Relaxed structures from a DFT study of interstitial H in amorphous In-Zn oxide (In:Zn = 1:3)

They can include metastable forms and reference structures, such as a clean host or a free molecule. Learned potentials proposed many of the starting structures, and made any amorphous part.

A periodic cell (HIn18O81Zn54, net moment 1 μB), relaxed in r2SCAN:
154
Lattice="12.3963 0 0 0 12.3963 0 0 0 12.3963" pbc="T T T"
Zn 5.512 2.076 0.136
O 10.444 2.118 0.222
O 2.575 4.531 0.156
In 10.12 6.844 0.183
O 1.791 7.269 0.228
O 1.582 1.491 0.341
O 11.158 8.743 0.253
Zn 5.16 11.361 0.346
Zn 7.273 4.463 0.413
O 9.111 5.052 0.62
Zn 3.369 8.21 0.941
Zn 0.64 5.718 1.01
O 1.258 10.277 1.106
Zn 12.266 2.047 1.196
Zn 8.734 2.235 1.154
Zn 6.974 8.87 1.224
O 4.671 0.705 1.312
O 4.678 6.665 1.254
O 5.697 3.743 1.35
Zn 12.24 11.559 1.372
O 8.752 8.097 1.532
O 6.567 10.734 1.527
In 8.529 11.244 1.713
Zn 2.792 0.963 1.82
O 12.053 3.875 1.806
In 3.805 4.712 1.77
O 11.401 6.583 2.055
Zn 10.533 8.98 2.096
O 8.019 0.739 2.175
O 10.486 10.948 2.284
In 10.214 4.673 2.409
O 1.919 5.477 2.641
Zn 6.028 0.474 2.708
O 12.139 0.663 2.666
O 8.613 3.376 2.806
O 3.377 8.487 2.855
Zn 2.047 9.969 2.912
O 6.875 5.991 3.136
O 2.301 2.41 3.192
Zn 0.948 3.898 3.279
In 5.199 7.293 3.29
O 2.349 11.922 3.273
In 6.459 3.978 3.471
O 6.698 8.726 3.462
In 8.374 7.378 3.585
O 4.412 4.451 3.758
Zn 8.427 1.723 3.863
O 10.106 8.595 3.949
Zn 10.818 12.118 3.854
O 6.495 1.972 4.007
O 0.866 8.596 3.998
In 2.251 6.961 4.056
O 9.841 5.749 4.173
In 11.593 7.083 4.197
In 1.081 1.039 4.28
O 5.597 11.777 4.279
Zn 3.566 3.001 4.64
Zn 6.698 10.271 4.666
Zn 3.717 11.685 4.662
O 12.378 2.973 4.786
O 8.521 11.005 4.833
O 9.895 1.09 4.874
O 4.075 6.94 5.045
O 0.704 5.943 5.201
O 11.845 11.021 5.323
O 3.97 1.227 5.436
Zn 8.446 5.154 5.523
Zn 5.883 0.916 5.567
O 2.961 10.173 5.586
O 6.596 4.376 5.714
In 10.087 9.877 5.655
Zn 10.724 2.606 5.785
O 8.163 7.068 5.766
In 0.959 9.55 5.932
Zn 8.658 0.091 6.139
Zn 0.828 4.129 6.114
O 11.53 8.057 6.235
O 1.216 0.696 6.311
Zn 5.082 5.471 6.261
O 2.679 3.537 6.366
O 9.271 3.742 6.495
In 3.99 8.698 6.614
O 5.944 9.842 6.551
Zn 9.848 7.252 6.831
O 7.242 1.129 6.869
Zn 7.413 3.063 6.993
Zn 12.243 12.021 7.142
In 2.954 1.456 7.217
Zn 0.426 6.658 7.169
O 5.252 7.193 7.225
O 2.009 7.993 7.161
In 7.106 8.193 7.197
O 9.044 9.043 7.302
O 10.034 11.72 7.353
H 2.403 5.941 7.517
O 11.11 2.325 7.738
O 0.023 4.755 7.841
O 1.027 10.476 7.921
Zn 10.46 4.258 8.07
Zn 2.734 4.397 8.217
Zn 5.601 10.895 8.236
O 4.214 0.023 8.284
O 4.656 4.768 8.299
O 9.808 6.155 8.352
Zn 10.35 0.805 8.615
Zn 9.142 10.503 8.595
Zn 0.32 2.415 8.758
Zn 2.717 11.114 8.829
O 2.27 2.466 8.898
O 7.189 3.65 8.877
O 4.11 9.659 8.877
Zn 5.094 6.548 9.029
Zn 1.479 8.609 8.959
O 7.029 7.249 9.092
O 0.03 7.308 9.081
O 12.181 0.227 9.157
O 7.321 10.364 9.344
Zn 10.619 7.781 9.474
O 10.574 9.773 9.717
Zn 12.287 10.734 9.656
Zn 5.447 3.863 9.825
In 8.269 5.655 9.751
Zn 0.203 5.545 9.881
O 9.014 0.665 10.008
O 2.039 4.95 9.966
O 9.72 4.013 10.059
Zn 4.267 0.696 10.173
In 8.254 2.553 10.233
Zn 7.619 8.619 10.392
O 2.491 12.192 10.533
O 4.209 7.106 10.625
O 1.23 9.601 10.6
O 0.18 2.672 10.717
Zn 4.58 9.057 10.682
Zn 7.5 11.757 10.743
O 9.178 7.402 10.778
O 4.418 2.571 10.891
Zn 0.701 0.667 11.007
In 2.271 3.052 11.135
O 6.59 5.192 11.085
O 5.769 12.36 11.167
Zn 2.693 6.137 11.328
Zn 11.054 3.737 11.538
Zn 10.161 0.479 11.647
Zn 10.423 10.149 11.604
O 11.772 5.575 11.694
O 6.34 8.511 11.817
Zn 2.28 10.821 11.876
O 11.757 11.79 11.852
Zn 5.665 6.662 11.953
O 8.915 11.286 12.041
O 7.436 2.489 12.102
Zn 0.637 8.727 12.284
O 3.92 9.868 12.331

A periodic cell (HIn18O81Zn54, net moment 1 μB), relaxed in HSE06:
154
Lattice="12.3963 0 0 0 12.3963 0 0 0 12.3963" pbc="T T T"
Zn 5.483 2.12 0.136
O 10.425 2.127 0.224
O 2.583 4.52 0.177
In 10.121 6.834 0.192
O 1.793 7.253 0.216
O 1.583 1.49 0.337
O 11.134 8.737 0.255
Zn 5.17 11.367 0.326
Zn 7.266 4.482 0.4
O 9.117 5.05 0.625
Zn 3.373 8.194 0.933
Zn 0.637 5.716 1.017
Zn 8.711 2.267 1.15
O 1.236 10.27 1.104
Zn 12.251 2.042 1.185
Zn 6.984 8.872 1.23
O 4.668 0.715 1.291
O 4.688 6.667 1.269
O 5.683 3.775 1.354
Zn 12.216 11.553 1.363
O 8.746 8.06 1.545
O 6.576 10.736 1.517
In 8.514 11.293 1.657
Zn 2.794 0.965 1.825
O 12.038 3.866 1.82
In 3.802 4.738 1.789
O 11.406 6.576 2.062
Zn 10.483 8.992 2.092
O 7.998 0.761 2.16
O 10.445 10.957 2.268
In 10.208 4.675 2.409
Zn 6.004 0.474 2.705
O 12.135 0.661 2.66
O 1.91 5.479 2.665
O 8.592 3.406 2.806
O 3.369 8.476 2.851
Zn 2.054 9.962 2.873
O 2.297 2.392 3.208
O 6.853 5.995 3.177
Zn 0.947 3.874 3.267
In 5.195 7.304 3.302
O 2.335 11.902 3.284
In 6.43 3.985 3.469
O 6.699 8.719 3.456
In 8.367 7.364 3.585
Zn 8.391 1.751 3.845
O 4.391 4.447 3.773
Zn 10.766 12.165 3.811
O 6.457 1.981 3.989
O 0.865 8.593 3.999
O 10.107 8.576 3.959
In 2.256 6.968 4.054
O 9.856 5.752 4.17
In 11.603 7.076 4.182
In 1.07 1.031 4.266
O 5.555 11.767 4.27
Zn 6.695 10.287 4.629
Zn 3.549 2.996 4.668
Zn 3.682 11.665 4.681
O 0.006 2.966 4.809
O 8.5 11.044 4.808
O 9.864 1.124 4.856
O 4.065 6.974 5.057
O 0.725 5.99 5.257
O 11.777 11.05 5.295
O 3.942 1.208 5.445
Zn 5.858 0.918 5.547
Zn 8.45 5.147 5.51
In 10.033 9.903 5.599
O 2.913 10.1 5.617
O 6.607 4.371 5.705
Zn 10.725 2.609 5.782
O 8.171 7.068 5.761
In 0.873 9.642 5.84
Zn 8.653 0.116 6.134
Zn 0.848 4.143 6.12
O 11.577 8.093 6.233
O 1.229 0.579 6.271
Zn 5.121 5.481 6.266
O 2.673 3.523 6.423
O 9.283 3.753 6.508
O 5.968 9.849 6.543
In 4.07 8.743 6.607
O 7.219 1.139 6.846
Zn 9.848 7.283 6.808
Zn 7.422 3.063 6.997
Zn 12.173 12.043 7.119
In 2.916 1.386 7.207
Zn 0.259 6.649 7.187
O 5.281 7.209 7.216
In 7.13 8.204 7.183
O 9.054 9.066 7.251
O 10.025 11.747 7.348
O 2.293 7.61 7.462
O 11.13 2.304 7.729
H 2.772 6.807 7.7
O 0.046 4.748 7.855
O 1.072 10.262 7.89
Zn 10.464 4.253 8.068
Zn 2.813 4.185 8.307
O 4.625 4.837 8.298
O 9.831 6.181 8.335
Zn 5.627 10.903 8.255
O 4.196 12.389 8.267
Zn 10.348 0.811 8.634
Zn 9.166 10.495 8.575
Zn 0.315 2.408 8.774
Zn 2.732 11.066 8.826
O 2.257 2.325 8.932
O 7.179 3.664 8.876
O 4.144 9.637 8.861
Zn 5.156 6.586 9.043
O 12.191 0.153 9.103
O 0.03 7.281 9.089
O 7.071 7.264 9.069
Zn 1.494 8.541 9.051
O 7.347 10.36 9.325
Zn 10.618 7.764 9.492
Zn 12.296 10.674 9.6
In 8.289 5.667 9.739
O 10.573 9.75 9.71
Zn 5.448 3.893 9.823
Zn 0.225 5.51 9.891
O 9.004 0.708 10.007
O 9.71 4.021 10.041
O 2.062 4.914 9.952
Zn 4.238 0.696 10.158
In 8.235 2.581 10.236
Zn 7.638 8.621 10.396
O 2.478 12.148 10.519
O 4.207 7.11 10.622
O 1.205 9.589 10.628
O 0.173 2.649 10.722
Zn 4.599 9.062 10.691
Zn 7.501 11.775 10.705
O 9.182 7.377 10.791
O 4.397 2.583 10.875
Zn 0.709 0.635 10.98
O 6.597 5.22 11.068
O 5.747 12.319 11.114
In 2.252 3.034 11.184
Zn 2.715 6.103 11.332
Zn 11.033 3.737 11.538
Zn 10.153 0.495 11.64
Zn 10.444 10.165 11.593
O 11.773 5.564 11.694
O 6.354 8.517 11.813
O 11.747 11.807 11.844
Zn 2.276 10.791 11.876
Zn 5.663 6.68 11.955
O 8.915 11.294 12.008
O 7.413 2.514 12.093
Zn 0.62 8.709 12.319
O 3.92 9.861 12.334

A periodic cell (HIn18O81Zn54, charge -1), relaxed in r2SCAN:
154
Lattice="12.3963 0 0 0 12.3963 0 0 0 12.3963" pbc="T T T"
Zn 5.506 2.092 0.143
O 10.443 2.122 0.227
O 2.572 4.507 0.185
In 10.122 6.84 0.183
O 1.789 7.261 0.247
O 1.571 1.489 0.317
O 11.159 8.738 0.255
Zn 5.155 11.363 0.346
Zn 7.277 4.465 0.425
O 9.115 5.047 0.628
Zn 3.369 8.211 0.942
Zn 0.638 5.712 1.025
O 1.26 10.272 1.108
Zn 12.275 2.056 1.189
Zn 8.739 2.241 1.163
Zn 6.979 8.865 1.216
O 4.672 0.71 1.309
O 4.676 6.66 1.254
O 5.703 3.746 1.361
Zn 12.253 11.569 1.379
O 8.75 8.089 1.525
O 6.574 10.727 1.51
In 8.532 11.241 1.724
Zn 2.78 0.967 1.796
O 12.057 3.878 1.82
In 3.8 4.705 1.787
O 11.397 6.587 2.065
Zn 10.537 8.978 2.093
O 8.021 0.739 2.178
O 10.491 10.95 2.284
In 10.22 4.681 2.421
Zn 6.033 0.489 2.701
O 12.139 0.676 2.666
O 1.917 5.485 2.663
O 8.618 3.38 2.814
O 3.379 8.489 2.853
Zn 2.055 9.976 2.923
O 6.873 5.995 3.13
O 2.299 2.412 3.167
O 2.351 11.937 3.242
Zn 0.947 3.909 3.306
In 5.194 7.296 3.287
In 6.462 3.987 3.486
O 6.698 8.727 3.462
In 8.373 7.379 3.588
O 4.415 4.437 3.765
Zn 8.427 1.727 3.869
O 10.09 8.607 3.936
Zn 10.825 12.116 3.857
O 6.498 1.978 4.013
O 0.862 8.611 3.992
In 2.238 6.977 4.072
O 9.836 5.755 4.18
In 11.583 7.108 4.224
In 1.088 1.048 4.279
O 5.625 11.771 4.252
Zn 3.578 2.961 4.622
Zn 3.733 11.705 4.63
Zn 6.716 10.269 4.672
O 0 2.99 4.813
O 8.537 11 4.839
O 9.896 1.092 4.868
O 4.073 6.941 5.038
O 0.675 5.946 5.208
O 11.843 11.057 5.318
O 3.988 1.182 5.429
Zn 8.446 5.165 5.543
O 2.974 10.188 5.516
Zn 5.893 0.895 5.567
O 6.588 4.39 5.724
In 10.105 9.873 5.671
Zn 10.739 2.598 5.79
O 8.175 7.073 5.77
In 0.96 9.608 5.927
Zn 8.678 0.089 6.146
Zn 0.887 4.137 6.154
O 11.513 8.127 6.218
O 1.233 0.676 6.296
O 2.703 3.446 6.322
Zn 5.049 5.469 6.279
O 9.256 3.727 6.483
In 3.988 8.726 6.592
O 5.95 9.849 6.553
Zn 9.888 7.264 6.842
O 7.25 1.122 6.866
Zn 7.397 3.058 6.988
O 2.007 8.143 7.125
In 2.952 1.467 7.215
Zn 0.693 6.58 7.199
O 5.236 7.211 7.223
In 7.103 8.184 7.197
Zn 12.241 12.078 7.173
H 2.265 5.78 7.319
O 9.03 9.035 7.312
O 10.031 11.699 7.364
O 11.087 2.25 7.714
O 12.362 4.609 7.931
O 1.028 10.538 7.931
Zn 10.408 4.226 8.066
Zn 2.76 4.473 8.2
Zn 5.608 10.9 8.247
O 4.225 0.035 8.285
O 4.688 4.773 8.307
O 9.785 6.143 8.342
Zn 10.341 0.783 8.649
Zn 9.149 10.481 8.606
Zn 0.298 2.62 8.722
Zn 2.722 11.133 8.823
O 2.255 2.465 8.903
O 7.191 3.634 8.878
Zn 1.465 8.64 8.934
O 4.122 9.68 8.89
Zn 5.072 6.562 9.027
O 0.054 7.276 9.021
O 7.015 7.245 9.097
O 12.138 0.191 9.201
O 7.327 10.357 9.356
Zn 10.64 7.741 9.458
In 8.256 5.649 9.748
O 10.577 9.732 9.725
Zn 12.279 10.713 9.653
Zn 5.443 3.857 9.824
Zn 0.211 5.526 9.871
O 8.998 0.656 10.032
O 2.042 4.935 10.006
O 9.703 4.007 10.064
Zn 4.263 0.701 10.174
In 8.244 2.545 10.244
Zn 7.628 8.609 10.392
O 2.49 12.19 10.536
O 4.198 7.109 10.635
O 1.22 9.581 10.603
O 0.154 2.684 10.705
Zn 4.58 9.061 10.685
O 9.185 7.385 10.771
Zn 7.501 11.745 10.76
O 4.424 2.568 10.898
Zn 0.682 0.686 10.951
In 2.263 3.056 11.117
O 6.592 5.184 11.095
O 5.764 12.346 11.161
Zn 2.686 6.124 11.35
Zn 11.049 3.744 11.535
Zn 10.439 10.154 11.606
Zn 10.167 0.477 11.659
O 11.769 5.584 11.694
O 6.341 8.502 11.813
Zn 2.268 10.822 11.871
O 11.758 11.789 11.871
Zn 5.658 6.655 11.951
O 7.434 2.486 12.116
O 8.921 11.275 12.051
Zn 0.639 8.72 12.295
O 3.914 9.87 12.334

A periodic cell (HIn18O81Zn54, charge -1), relaxed in HSE06:
154
Lattice="12.3963 0 0 0 12.3963 0 0 0 12.3963" pbc="T T T"
Zn 5.494 2.123 0.148
O 10.443 2.124 0.227
O 2.622 4.493 0.181
In 10.12 6.839 0.182
O 1.791 7.259 0.247
O 1.572 1.499 0.324
O 11.15 8.729 0.255
Zn 5.173 11.368 0.341
Zn 7.281 4.476 0.417
O 9.121 5.059 0.641
Zn 0.624 5.739 1.044
Zn 3.368 8.209 0.951
O 1.254 10.263 1.115
Zn 12.272 2.057 1.203
Zn 8.74 2.261 1.164
Zn 6.989 8.868 1.22
O 4.681 0.72 1.304
O 4.692 6.669 1.267
O 5.707 3.771 1.364
Zn 12.246 11.56 1.381
O 8.747 8.067 1.533
O 6.604 10.734 1.501
In 8.542 11.278 1.676
Zn 2.785 0.971 1.803
O 12.041 3.881 1.837
In 3.81 4.729 1.791
O 11.394 6.593 2.075
Zn 10.511 8.973 2.092
O 8.03 0.75 2.172
O 10.469 10.944 2.277
In 10.216 4.696 2.424
Zn 6.039 0.49 2.701
O 12.139 0.661 2.68
O 1.924 5.489 2.659
O 8.619 3.399 2.812
O 3.375 8.479 2.859
Zn 2.055 9.973 2.928
O 2.286 2.404 3.179
O 6.859 5.997 3.17
Zn 0.945 3.909 3.305
In 5.191 7.304 3.297
O 2.35 11.937 3.25
In 6.445 3.989 3.481
O 6.693 8.722 3.455
In 8.364 7.378 3.591
O 4.406 4.418 3.753
Zn 8.429 1.746 3.859
O 10.082 8.593 3.94
Zn 10.818 12.103 3.863
O 6.497 1.988 3.995
O 0.864 8.599 4.006
In 2.233 6.973 4.069
O 9.83 5.766 4.172
In 11.579 7.11 4.226
O 5.623 11.77 4.247
In 1.086 1.05 4.277
Zn 3.568 2.951 4.628
Zn 3.73 11.705 4.643
Zn 6.72 10.274 4.667
O 0.005 2.985 4.822
O 9.889 1.093 4.861
O 8.544 10.983 4.864
O 4.064 6.939 5.027
O 0.671 5.945 5.189
O 11.832 11.024 5.325
O 3.986 1.176 5.446
Zn 5.894 0.906 5.548
Zn 8.428 5.157 5.518
O 2.97 10.173 5.515
O 6.582 4.377 5.72
In 10.104 9.85 5.665
Zn 10.74 2.588 5.797
O 8.161 7.07 5.768
In 0.962 9.597 5.928
Zn 8.693 0.081 6.15
Zn 0.892 4.142 6.155
O 11.502 8.109 6.211
O 1.231 0.66 6.282
O 2.7 3.428 6.329
Zn 5.058 5.462 6.297
O 9.263 3.742 6.478
In 3.979 8.709 6.574
O 5.939 9.83 6.55
O 7.257 1.127 6.839
Zn 9.869 7.252 6.83
Zn 7.416 3.057 6.995
O 2.007 8.142 7.116
In 2.934 1.46 7.213
Zn 0.691 6.578 7.195
O 5.234 7.217 7.214
In 7.098 8.182 7.187
Zn 12.243 12.063 7.172
H 2.263 5.762 7.293
O 9.024 9.027 7.296
O 10.042 11.705 7.376
O 11.082 2.259 7.724
O 12.362 4.609 7.932
O 1.028 10.526 7.928
Zn 10.406 4.235 8.063
Zn 2.761 4.46 8.213
Zn 5.592 10.882 8.242
O 4.207 0.035 8.28
O 4.687 4.783 8.316
O 9.78 6.152 8.348
Zn 9.162 10.464 8.592
Zn 10.348 0.784 8.653
Zn 0.296 2.63 8.733
Zn 2.723 11.132 8.832
O 2.254 2.451 8.905
O 7.2 3.628 8.888
Zn 1.454 8.636 8.926
O 4.116 9.676 8.899
Zn 5.076 6.571 9.022
O 0.055 7.271 9.022
O 7.022 7.247 9.08
O 12.143 0.191 9.203
O 7.339 10.356 9.343
Zn 10.64 7.739 9.458
In 8.261 5.665 9.75
O 10.582 9.727 9.726
Zn 12.283 10.713 9.652
Zn 5.451 3.854 9.819
Zn 0.221 5.529 9.874
O 8.997 0.694 10.034
O 2.044 4.928 10.02
O 9.698 4.027 10.073
Zn 4.259 0.696 10.173
In 8.253 2.571 10.261
Zn 7.623 8.608 10.383
O 2.487 12.183 10.546
O 4.202 7.11 10.637
O 1.218 9.576 10.603
O 0.166 2.692 10.716
Zn 4.574 9.063 10.696
Zn 7.509 11.761 10.724
O 9.184 7.38 10.777
O 4.422 2.567 10.892
Zn 0.693 0.69 10.953
In 2.266 3.062 11.122
O 6.607 5.201 11.09
O 5.764 12.322 11.139
Zn 2.702 6.113 11.364
Zn 11.053 3.75 11.54
Zn 10.18 0.485 11.643
Zn 10.451 10.155 11.604
O 11.767 5.592 11.702
O 6.351 8.509 11.814
Zn 5.66 6.671 11.945
Zn 2.267 10.802 11.871
O 11.761 11.791 11.873
O 8.93 11.285 12.025
O 7.433 2.502 12.116
Zn 0.635 8.717 12.299
O 3.918 9.872 12.345

A periodic cell (HIn18O81Zn54, charge +1), relaxed in r2SCAN:
154
Lattice="12.3963 0 0 0 12.3963 0 0 0 12.3963" pbc="T T T"
O 3.921 9.84 0.014
Zn 5.502 2.09 0.129
In 10.1 6.807 0.099
O 10.433 2.123 0.242
O 2.58 4.573 0.171
O 1.794 7.276 0.242
O 11.107 8.701 0.167
Zn 7.28 4.47 0.318
O 1.559 1.523 0.358
Zn 5.231 11.281 0.467
O 9.112 5.038 0.576
Zn 7.201 8.771 0.733
Zn 0.651 5.727 1.029
Zn 3.35 8.203 1.012
Zn 8.688 2.186 1.121
O 1.228 10.217 1.137
Zn 12.24 2.058 1.218
O 4.719 6.716 1.215
O 4.667 0.688 1.307
O 5.728 3.772 1.295
Zn 12.199 11.507 1.372
O 8.729 8.05 1.566
O 6.586 10.371 1.593
Zn 2.762 0.913 1.789
O 12.069 3.902 1.813
In 3.847 4.755 1.754
In 8.474 11.122 1.927
O 11.402 6.636 2.044
O 7.97 0.678 2.147
Zn 10.587 8.87 2.066
O 10.497 10.854 2.3
In 10.208 4.671 2.362
O 12.112 0.643 2.645
Zn 6 0.613 2.703
O 1.957 5.475 2.68
O 8.606 3.355 2.756
O 3.423 8.433 2.97
Zn 1.994 9.933 2.953
O 6.871 6.023 3.065
O 2.245 2.328 3.165
O 2.32 11.892 3.24
Zn 0.979 3.879 3.27
In 5.268 7.368 3.289
In 6.516 3.983 3.423
O 4.451 4.238 3.682
In 8.37 7.348 3.653
Zn 8.463 1.703 3.82
Zn 10.802 12.094 3.823
O 10.095 8.555 3.939
O 6.54 1.975 4.025
O 0.868 8.574 4.014
O 9.861 5.688 4.144
In 2.256 6.949 4.117
In 11.579 7.046 4.224
O 5.58 11.803 4.188
In 1.032 0.982 4.281
O 6.661 8.537 4.319
Zn 3.583 2.803 4.502
Zn 3.712 11.682 4.593
O 8.566 11.084 4.662
O 9.944 1.12 4.842
O 0.06 2.989 4.825
Zn 6.694 10.404 4.766
O 4.135 6.487 4.971
O 0.724 5.978 5.261
O 11.858 11.035 5.308
O 3.991 1.165 5.452
Zn 8.488 5.052 5.537
Zn 5.915 0.88 5.555
In 10.082 9.894 5.583
O 2.882 10.249 5.561
O 6.594 4.272 5.686
Zn 10.795 2.601 5.801
O 8.266 6.91 5.813
H 4.429 7 5.845
In 0.916 9.531 5.961
Zn 8.726 0.122 6.1
Zn 0.952 4.154 6.106
Zn 4.76 4.769 6.152
O 1.215 0.745 6.327
O 2.904 3.674 6.329
O 11.503 8.1 6.253
O 9.301 3.675 6.522
O 5.908 10.093 6.687
In 6.941 8.191 6.771
O 7.256 1.051 6.876
Zn 9.806 7.338 6.928
Zn 7.44 2.99 6.973
O 4.968 7.45 7.005
In 3.891 9.197 6.989
O 8.883 9.114 7.13
Zn 12.251 12.031 7.149
In 2.986 1.447 7.218
Zn 0.392 6.708 7.198
O 2 8.04 7.188
O 10.062 11.734 7.329
O 11.124 2.311 7.763
O 0.15 4.776 7.825
O 1.037 10.523 7.954
Zn 10.529 4.244 8.075
O 4.609 4.806 8.225
Zn 2.722 4.306 8.306
O 4.212 0.1 8.368
O 9.887 6.135 8.364
Zn 5.708 11.104 8.379
Zn 9.12 10.487 8.51
Zn 10.343 0.788 8.653
O 6.983 7.204 8.749
Zn 0.324 2.327 8.786
O 7.156 3.618 8.835
Zn 5.037 6.627 8.787
O 2.255 2.415 8.886
Zn 1.438 8.633 8.984
O 4.082 9.852 9.01
Zn 2.628 11.248 8.962
O 0.024 7.311 9.126
O 12.181 0.228 9.19
O 7.359 10.455 9.367
Zn 10.614 7.757 9.532
In 8.211 5.644 9.598
O 10.525 9.761 9.692
Zn 12.239 10.736 9.696
Zn 5.424 3.904 9.787
Zn 0.207 5.525 9.883
O 9.695 4.006 10.024
O 2.043 4.945 9.979
Zn 7.548 8.58 10.041
O 9.024 0.64 10.064
In 8.248 2.535 10.191
Zn 4.269 0.706 10.277
O 4.165 7.108 10.466
O 1.225 9.631 10.622
O 0.175 2.683 10.729
O 9.067 7.381 10.711
Zn 4.523 9.056 10.721
O 2.477 12.236 10.659
Zn 7.52 11.745 10.849
O 4.403 2.607 10.891
O 6.573 5.202 10.995
Zn 0.656 0.675 11.07
In 2.25 3.066 11.183
O 5.753 12.283 11.242
Zn 2.692 6.169 11.31
Zn 11.016 3.726 11.512
O 6.313 8.462 11.521
Zn 10.323 10.141 11.588
Zn 10.113 0.446 11.745
O 11.758 5.564 11.683
Zn 5.58 6.637 11.829
Zn 2.286 10.804 11.943
O 11.723 11.758 11.858
O 7.421 2.477 12.059
O 8.871 11.256 12.191
Zn 0.605 8.708 12.267

A periodic cell (HIn18O81Zn54, charge +1), relaxed in HSE06:
154
Lattice="12.3963 0 0 0 12.3963 0 0 0 12.3963" pbc="T T T"
O 3.921 9.837 0.01
Zn 5.492 2.122 0.136
In 10.1 6.803 0.099
O 10.435 2.121 0.239
O 2.628 4.562 0.169
O 1.797 7.274 0.241
O 11.102 8.689 0.173
Zn 7.285 4.481 0.325
O 1.56 1.53 0.37
Zn 5.232 11.292 0.435
O 9.119 5.05 0.594
Zn 7.19 8.778 0.751
Zn 0.636 5.752 1.047
Zn 3.355 8.198 1.015
Zn 8.695 2.206 1.126
O 1.225 10.212 1.145
Zn 12.234 2.053 1.237
O 4.733 6.721 1.226
O 4.681 0.694 1.298
O 5.729 3.792 1.299
Zn 12.192 11.496 1.381
O 8.718 8.03 1.564
O 6.612 10.411 1.562
Zn 2.775 0.921 1.8
O 12.046 3.899 1.831
In 3.856 4.774 1.759
In 8.49 11.159 1.841
O 7.988 0.686 2.144
O 11.398 6.639 2.059
Zn 10.557 8.861 2.069
O 10.472 10.847 2.295
In 10.2 4.686 2.372
Zn 6.011 0.586 2.703
O 12.106 0.626 2.665
O 1.959 5.477 2.671
O 8.605 3.371 2.758
O 3.419 8.419 2.971
Zn 1.997 9.934 2.959
O 6.858 6.015 3.096
O 2.237 2.327 3.173
Zn 0.971 3.882 3.267
In 5.26 7.358 3.302
O 2.325 11.895 3.251
In 6.497 3.979 3.419
In 8.355 7.348 3.65
O 4.442 4.239 3.67
Zn 8.461 1.719 3.814
Zn 10.782 12.08 3.837
O 10.083 8.54 3.944
O 6.534 1.979 3.999
O 0.871 8.571 4.026
O 9.849 5.703 4.14
In 2.245 6.947 4.102
In 11.572 7.047 4.227
O 5.581 11.799 4.2
In 1.032 0.988 4.273
O 6.657 8.546 4.263
Zn 3.565 2.818 4.512
Zn 3.711 11.685 4.613
O 8.578 11.075 4.713
O 9.934 1.125 4.841
O 0.068 2.987 4.834
Zn 6.707 10.4 4.764
O 4.117 6.492 4.963
O 0.72 5.977 5.233
O 11.837 10.997 5.319
Zn 5.916 0.902 5.537
O 3.989 1.176 5.461
Zn 8.461 5.052 5.519
In 10.075 9.865 5.581
O 2.884 10.24 5.576
O 6.585 4.254 5.684
Zn 10.794 2.598 5.803
O 8.232 6.915 5.806
H 4.412 6.993 5.824
In 0.919 9.526 5.959
Zn 8.737 0.117 6.115
Zn 0.954 4.163 6.106
Zn 4.767 4.77 6.18
O 11.493 8.073 6.244
O 1.214 0.723 6.306
O 2.908 3.681 6.331
O 9.309 3.699 6.517
O 5.906 10.062 6.688
In 6.94 8.187 6.795
O 7.261 1.066 6.854
Zn 9.787 7.314 6.905
Zn 7.462 2.996 6.986
O 4.97 7.44 6.998
In 3.889 9.177 6.984
O 8.89 9.099 7.129
Zn 12.244 12.019 7.143
In 2.97 1.428 7.208
Zn 0.387 6.711 7.191
O 1.992 8.045 7.179
O 10.074 11.746 7.351
O 11.13 2.326 7.766
O 0.152 4.79 7.818
O 1.03 10.516 7.952
Zn 10.53 4.257 8.068
O 4.611 4.803 8.243
Zn 2.732 4.281 8.321
O 4.193 0.087 8.357
O 9.876 6.146 8.368
Zn 5.696 11.079 8.377
Zn 9.137 10.474 8.5
Zn 10.35 0.802 8.653
Zn 0.325 2.315 8.8
Zn 5.038 6.625 8.786
O 6.985 7.203 8.756
O 2.259 2.397 8.867
O 7.175 3.622 8.852
Zn 1.419 8.636 8.975
O 4.073 9.831 8.997
Zn 2.63 11.24 8.966
O 0.024 7.307 9.13
O 12.185 0.236 9.195
O 7.371 10.446 9.351
Zn 10.613 7.757 9.528
In 8.22 5.655 9.606
O 10.534 9.758 9.692
Zn 12.241 10.744 9.691
Zn 5.44 3.903 9.795
Zn 0.22 5.531 9.885
O 9.701 4.026 10.037
O 2.044 4.928 9.992
O 9.022 0.684 10.058
Zn 7.549 8.577 10.052
In 8.263 2.569 10.218
Zn 4.262 0.707 10.265
O 4.167 7.103 10.47
O 1.217 9.629 10.622
O 0.195 2.686 10.739
O 9.073 7.374 10.719
Zn 4.521 9.048 10.721
O 2.477 12.226 10.665
Zn 7.53 11.764 10.803
O 4.395 2.604 10.888
O 6.591 5.21 10.999
Zn 0.673 0.675 11.08
In 2.253 3.07 11.201
O 5.752 12.26 11.198
Zn 2.701 6.155 11.32
Zn 11.03 3.731 11.521
O 6.318 8.464 11.53
Zn 10.348 10.139 11.587
Zn 10.132 0.457 11.715
O 11.761 5.572 11.693
Zn 5.583 6.645 11.823
Zn 2.281 10.783 11.939
O 11.73 11.762 11.864
O 7.421 2.49 12.066
O 8.887 11.268 12.144
Zn 0.604 8.706 12.273
